Relaxed crystal structures

LiLa2ReO6 (P21/c), relaxed in r2SCAN+rVV10:
{"group": "P2_1/c", "cell": {"a": 5.595, "b": 5.649, "c": 9.535, "beta": 125.34}, "sites": [["Li", "2a", 0, 0, 0], ["La", "4e", 0.2357, 0.046, 0.7472], ["Re", "2d", 0.5, 0, 0.5], ["O", "4e", 0.1682, 0.2034, 0.4553], ["O", "4e", 0.2602, 0.7226, 0.457], ["O", "4e", 0.3413, 0.0154, 0.258]]}

SnV2O6 (P-31m), relaxed in r2SCAN+rVV10:
{"group": "P-31m", "cell": {"a": 4.864, "c": 4.529}, "sites": [["Sn", "1a", 0, 0, 0], ["V", "2d", "1/3", "2/3", 0.5], ["O", "6k", 0.3456, 0, 0.265]]}

SnV2O6 (P42/mnm), relaxed in r2SCAN+rVV10:
{"group": "P4_2/mnm", "cell": {"a": 4.532, "c": 9.17}, "sites": [["Sn", "2a", 0, 0, 0], ["V", "4e", 0, 0, 0.336], ["O", "4f", 0.3139, 0.3139, 0], ["O", "8j", 0.2924, 0.2924, 0.3261]]}

Gd2TiO5 (Pnma), relaxed in r2SCAN+rVV10:
{"group": "Pnma", "cell": {"a": 10.44, "b": 3.734, "c": 11.305}, "sites": [["Gd", "4c", 0.1122, 0.25, 0.2223], ["Gd", "4c", 0.1368, 0.25, 0.5565], ["Ti", "4c", 0.1758, 0.25, 0.8799], ["O", "4c", 0.0101, 0.25, 0.8461], ["O", "4c", 0.2241, 0.25, 0.0411], ["O", "4c", 0.2587, 0.25, 0.7304], ["O", "4c", 0.2662, 0.25, 0.3824], ["O", "4c", 0.4933, 0.25, 0.1048]]}

In2V2O7 (C2/m), relaxed in r2SCAN+rVV10:
{"group": "C2/m", "cell": {"a": 6.341, "b": 9.09, "c": 5.119, "beta": 100.03}, "sites": [["In", "4g", 0, 0.3125, 0], ["V", "4i", 0.25, 0, 0.3991], ["O", "2c", 0, 0, 0.5], ["O", "4i", 0.4272, 0, 0.725], ["O", "8j", 0.23, 0.1674, 0.2092]]}

Lu2V2O7 (C2/m), relaxed in r2SCAN+rVV10:
{"group": "C2/m", "cell": {"a": 6.475, "b": 9.23, "c": 5.124, "beta": 100.4}, "sites": [["Lu", "4g", 0, 0.3123, 0], ["V", "4i", 0.2469, 0, 0.4003], ["O", "2c", 0, 0, 0.5], ["O", "4i", 0.4236, 0, 0.7233], ["O", "8j", 0.2282, 0.1642, 0.2088]]}

In2V2O7 (C2/m), relaxed in r2SCANh:
{"group": "C2/m", "cell": {"a": 6.343, "b": 9.086, "c": 5.122, "beta": 100.12}, "sites": [["In", "4g", 0, 0.3126, 0], ["V", "4i", 0.2504, 0, 0.3978], ["O", "2c", 0, 0, 0.5], ["O", "4i", 0.4268, 0, 0.724], ["O", "8j", 0.2293, 0.1663, 0.2063]]}

SrNiTeO6 (P312), relaxed in r2SCAN+rVV10:
{"group": "P312", "cell": {"a": 5, "c": 5.42}, "sites": [["Sr", "1a", 0, 0, 0], ["Ni", "1d", "1/3", "2/3", 0.5], ["Te", "1f", "2/3", "1/3", 0.5], ["O", "6l", 0.0086, 0.3813, 0.6969]]}
